Relaxed structures: Pm-3m LaB6(111) on R-3c TeO3(0001)

3 cells of LaB6(111) on 4 of TeO3(0001), with [1-21] along [11-20]; the film is strained by −3.9% and −3.9% in the plane and +3.1% along its normal. The learned potential PET-MAD placed the film on the substrate, for up to three pairs of terminations. DFT then relaxed up to 6 Å on each side of the interface, with the rest of the substrate held and the rest of the film rigid, and the same atoms of each slab alone.

The interface (90 B, 15 La, 108 O and 36 Te atoms), relaxed in r2SCAN+rVV10:
249
Lattice="-4.883 8.4577 0 -4.883 -8.4577 0 0 0 46.08" pbc="T T F"
O -5.442 -2.263 6.552
O -3 1.966 6.552
O -4.532 -7.328 6.923
O -2.09 -3.1 6.923
O -3.167 -3.913 7.12
O -0.726 0.316 7.12
Te -4.752 -2.859 8.102
Te -7.468 1.417 8.086
Te -2.31 1.37 8.102
Te -5.026 5.646 8.086
O -5.571 -4.357 8.957
O -8.053 -0.121 9.032
O -3.13 -0.128 8.957
O -5.611 4.107 9.032
O -5.755 1.49 9.111
O -3.314 5.719 9.111
O -3.31 -5.697 9.217
O -5.717 -1.55 9.173
O -0.869 -1.468 9.217
O -3.275 2.679 9.173
O -5.696 -6.952 9.286
O -3.254 -2.723 9.286
Te -7.309 -1.466 10.266
Te -4.868 2.763 10.266
Te -4.872 -5.608 10.361
Te -2.43 -1.379 10.361
O -6.467 -0.102 11.346
O -4.025 4.127 11.346
O -4.137 -7.037 11.399
O -6.47 -5.543 11.38
O -4.028 -4.254 11.384
O -6.589 -2.865 11.359
O -1.696 -2.809 11.399
O -8.908 -1.317 11.352
O -4.029 -1.314 11.38
O -1.586 -0.026 11.384
O -4.148 1.364 11.359
O -6.467 2.912 11.352
Te -9.749 0 12.503
Te -4.9 -0.001 12.501
Te -7.307 4.229 12.503
Te -2.459 4.228 12.501
O -5.761 -4.119 13.588
O -3.319 -2.929 13.588
O -5.57 -1.41 13.588
O -8.202 0.11 13.588
O -3.319 0.11 13.588
O -5.761 1.299 13.588
O -0.877 1.299 13.588
O -8.011 2.819 13.588
O -3.128 2.819 13.588
O -5.761 4.339 13.588
O -3.319 5.528 13.588
O -5.57 7.048 13.588
Te -4.883 -2.819 14.675
Te -7.325 1.41 14.675
Te -2.442 1.41 14.675
Te -4.883 5.639 14.675
O -4.006 -6.938 15.762
O -4.197 -4.229 15.762
O -6.447 -2.709 15.762
O -1.564 -2.709 15.762
O -4.005 -1.52 15.762
O -6.638 0 15.762
O -1.755 0 15.762
O -4.005 1.52 15.762
O -6.447 2.709 15.762
O -1.564 2.709 15.762
O -4.197 4.229 15.762
O -4.006 6.938 15.762
Te -4.883 -5.638 16.848
Te -7.325 -1.41 16.848
Te -2.442 -1.41 16.848
Te -4.883 2.819 16.848
O -5.57 -7.048 17.935
O -3.319 -5.528 17.935
O -5.761 -4.339 17.935
O -8.011 -2.819 17.935
O -3.128 -2.819 17.935
O -5.761 -1.299 17.935
O -0.878 -1.299 17.935
O -8.202 -0.11 17.935
O -3.319 -0.11 17.935
O -5.57 1.41 17.935
O -3.319 2.93 17.935
O -5.761 4.119 17.935
Te -2.442 -4.229 19.022
Te -4.883 0 19.022
Te 0 0 19.022
Te -2.442 4.229 19.022
O -4.005 -4.119 20.109
O -6.447 -2.929 20.109
O -4.197 -1.41 20.109
O -6.447 0.11 20.109
O -1.564 0.11 20.109
O -8.889 1.299 20.109
O -4.005 1.299 20.109
O -6.638 2.819 20.109
O -1.755 2.819 20.109
O -4.005 4.339 20.109
O -6.447 5.528 20.109
O -4.197 7.048 20.109
Te -4.876 -2.812 21.192
Te -7.309 1.379 21.233
Te -2.46 1.422 21.222
Te -4.879 5.649 21.187
O -5.668 -1.484 22.231
O -5.6 4.292 22.238
O -3.28 -2.765 22.278
O -5.755 1.482 22.279
O -0.882 1.51 22.344
O -8.171 2.733 22.342
O -3.35 5.744 22.27
O -5.717 6.998 22.341
O -5.629 -4.191 22.372
O -7.962 -0.04 22.394
O -3.133 0.005 22.354
O -3.316 2.693 22.37
Te -4.878 -5.62 23.396
Te -7.243 -1.515 23.436
Te -2.424 -1.457 23.36
Te -4.949 2.9 23.426
O -8.934 1.425 24.441
O -4.146 -4.275 24.53
O -1.726 -2.859 24.502
O -3.975 -1.41 24.517
O -3.602 4.321 24.605
O -1.693 -0.174 24.67
O -6.234 -5.792 24.781
O -8.897 -1.309 24.843
O -3.923 1.487 24.781
O -6.354 0.038 24.861
Te -4.904 -8.337 25.517
Te -4.69 0.029 25.627
O -6.62 3.076 25.719
Te -2.752 -3.906 25.784
Te -2.658 3.481 25.939
O -6.598 -3.548 26.697
O -5.802 -1.045 28.015
O -4.08 5.81 27.99
O -3.921 -5.538 28.083
O -5.844 1.32 28.117
O -1.136 1.699 28.105
O -6.113 4.596 28.114
B -4.729 -6.545 28.767
B -6.298 0.098 28.78
B -4.816 4.808 28.752
La -6.832 -2.891 28.933
B -6.211 -5.614 29.034
B -4.786 -4.784 29.015
B -4.719 -0.724 28.979
B -4.731 0.919 29.007
B -6.307 5.761 29.012
B -4.888 6.584 28.951
La -2.058 0.051 29.637
La -6.907 2.903 29.588
B -4.17 -1.878 30.046
B -9.042 -0.83 30.014
B -7.526 0.02 29.956
B -9.012 0.891 29.956
B -4.145 3.766 29.953
B -4.173 -3.626 30.052
B -2.675 -2.746 30.082
B -4.118 2.028 30.058
B -2.628 2.903 30.051
B -8.013 -0.804 31.436
B -9.521 0.073 31.433
B -8.019 0.928 31.41
B -3.146 3.813 31.433
B -3.189 -3.595 31.517
B -4.688 -2.752 31.478
B -3.19 -1.875 31.492
B -3.173 2.07 31.5
B -4.646 2.957 31.453
La -5.283 -5.554 32.001
La -5.293 0.069 31.98
La -5.272 5.723 31.977
B -7.409 -3.591 32.529
B -5.925 -2.732 32.547
B -7.415 -1.869 32.541
B -2.536 -0.78 32.533
B -1.022 0.083 32.515
B -2.533 0.963 32.541
B -7.401 2.025 32.502
B -5.912 2.918 32.519
B -7.425 3.764 32.543
B -6.414 -3.603 33.973
B -7.914 -2.745 33.969
B -6.424 -1.869 33.976
B -1.517 -0.783 33.961
B -3.023 0.074 33.969
B -1.527 0.95 33.963
B -6.398 2.029 33.954
B -7.911 2.871 33.959
B -6.422 3.763 33.967
La -3.657 -2.742 34.511
La -8.54 0.077 34.511
La -3.657 2.896 34.511
B -5.796 -6.404 35.018
B -4.297 -5.584 35.018
B -5.758 -4.693 35.021
B -5.796 -0.765 35.018
B -4.297 0.054 35.018
B -5.758 0.946 35.021
B -5.797 4.873 35.018
B -4.297 5.693 35.018
B -5.758 6.584 35.021
B -4.791 -6.422 36.467
B -6.276 -5.555 36.466
B -4.782 -4.702 36.466
B -4.791 -0.783 36.467
B -6.276 0.084 36.466
B -4.782 0.937 36.466
B -4.791 4.855 36.467
B -6.276 5.722 36.466
B -4.782 6.575 36.466
La -6.907 -2.742 36.993
La -2.024 0.077 36.993
La -6.907 2.896 36.993
B -4.145 -3.593 37.495
B -2.67 -2.737 37.496
B -4.149 -1.888 37.497
B -9.028 -0.774 37.495
B -7.553 0.082 37.496
B -9.032 0.932 37.497
B -4.145 2.045 37.495
B -2.67 2.901 37.496
B -4.149 3.751 37.497
B -3.167 -3.582 38.969
B -4.623 -2.741 38.973
B -3.167 -1.898 38.97
B -8.05 -0.762 38.969
B -9.505 0.079 38.973
B -8.05 0.922 38.97
B -3.167 2.057 38.969
B -4.622 2.898 38.973
B -3.167 3.741 38.97
La -5.28 -5.555 39.369
La -5.28 0.084 39.369
La -5.28 5.722 39.369
B -7.366 -3.537 39.814
B -5.991 -2.741 39.81
B -7.367 -1.945 39.808
B -2.483 -0.717 39.814
B -1.108 0.078 39.81
B -2.484 0.874 39.808
B -7.366 2.102 39.814
B -5.991 2.897 39.81
B -7.367 3.694 39.808

The strained slab of Pm-3m LaB6(111) alone (90 B and 15 La atoms), relaxed in r2SCAN+rVV10:
105
Lattice="-4.883 8.4577 0 -4.883 -8.4577 0 0 0 24" pbc="T T F"
B -4.717 -6.409 6.613
B -6.102 -5.612 6.617
B -4.718 -4.812 6.613
B -4.717 -0.77 6.613
B -6.102 0.026 6.617
B -4.718 0.826 6.613
B -4.717 4.868 6.613
B -6.102 5.665 6.617
B -4.718 6.465 6.613
La -6.81 -2.792 7.11
La -1.927 0.027 7.11
La -6.81 2.846 7.11
B -4.048 -3.649 7.513
B -2.563 -2.793 7.514
B -4.046 -1.934 7.513
B -8.931 -0.829 7.513
B -7.446 0.026 7.514
B -8.929 0.885 7.513
B -4.048 1.99 7.513
B -2.563 2.845 7.514
B -4.046 3.704 7.513
B -3.057 -3.66 8.97
B -4.553 -2.789 8.968
B -3.052 -1.927 8.97
B -7.94 -0.841 8.97
B -9.436 0.03 8.968
B -7.935 0.892 8.97
B -3.057 1.979 8.97
B -4.553 2.849 8.968
B -3.052 3.711 8.97
La -5.177 -5.611 9.5
La -5.177 0.027 9.5
La -5.177 5.665 9.5
B -7.307 -3.664 10.036
B -5.806 -2.788 10.038
B -7.315 -1.925 10.036
B -2.424 -0.845 10.036
B -0.923 0.031 10.038
B -2.432 0.894 10.036
B -7.307 1.974 10.036
B -5.806 2.85 10.038
B -7.314 3.714 10.036
B -6.302 -3.653 11.47
B -7.808 -2.801 11.468
B -6.318 -1.921 11.47
B -1.419 -0.834 11.47
B -2.925 0.018 11.468
B -1.435 0.898 11.47
B -6.302 1.985 11.47
B -7.808 2.837 11.468
B -6.318 3.718 11.47
La -3.555 -2.793 12.012
La -8.439 0.027 12.012
La -3.555 2.846 12.012
B -5.695 -6.454 12.519
B -4.196 -5.635 12.518
B -5.656 -4.743 12.521
B -5.695 -0.816 12.519
B -4.196 0.004 12.518
B -5.656 0.895 12.521
B -5.695 4.822 12.519
B -4.196 5.642 12.518
B -5.656 6.534 12.521
B -4.69 -6.472 13.967
B -6.175 -5.605 13.966
B -4.681 -4.752 13.966
B -4.69 -0.834 13.967
B -6.175 0.033 13.966
B -4.681 0.886 13.966
B -4.69 4.805 13.967
B -6.175 5.672 13.966
B -4.681 6.525 13.966
La -6.806 -2.793 14.493
La -1.923 0.027 14.493
La -6.806 2.846 14.493
B -4.044 -3.644 14.996
B -2.568 -2.788 14.996
B -4.048 -1.938 14.998
B -8.927 -0.825 14.996
B -7.452 0.031 14.996
B -8.931 0.881 14.998
B -4.044 1.995 14.996
B -2.568 2.851 14.996
B -4.048 3.7 14.998
B -3.066 -3.632 16.469
B -4.521 -2.791 16.474
B -3.065 -1.948 16.47
B -7.949 -0.813 16.469
B -9.404 0.028 16.474
B -7.948 0.871 16.47
B -3.066 2.006 16.469
B -4.521 2.847 16.474
B -3.065 3.69 16.47
La -5.178 -5.605 16.869
La -5.178 0.033 16.869
La -5.179 5.672 16.869
B -7.265 -3.587 17.314
B -5.89 -2.792 17.311
B -7.266 -1.995 17.309
B -2.382 -0.768 17.314
B -1.007 0.028 17.311
B -2.383 0.824 17.309
B -7.265 2.051 17.314
B -5.89 2.847 17.311
B -7.266 3.643 17.309
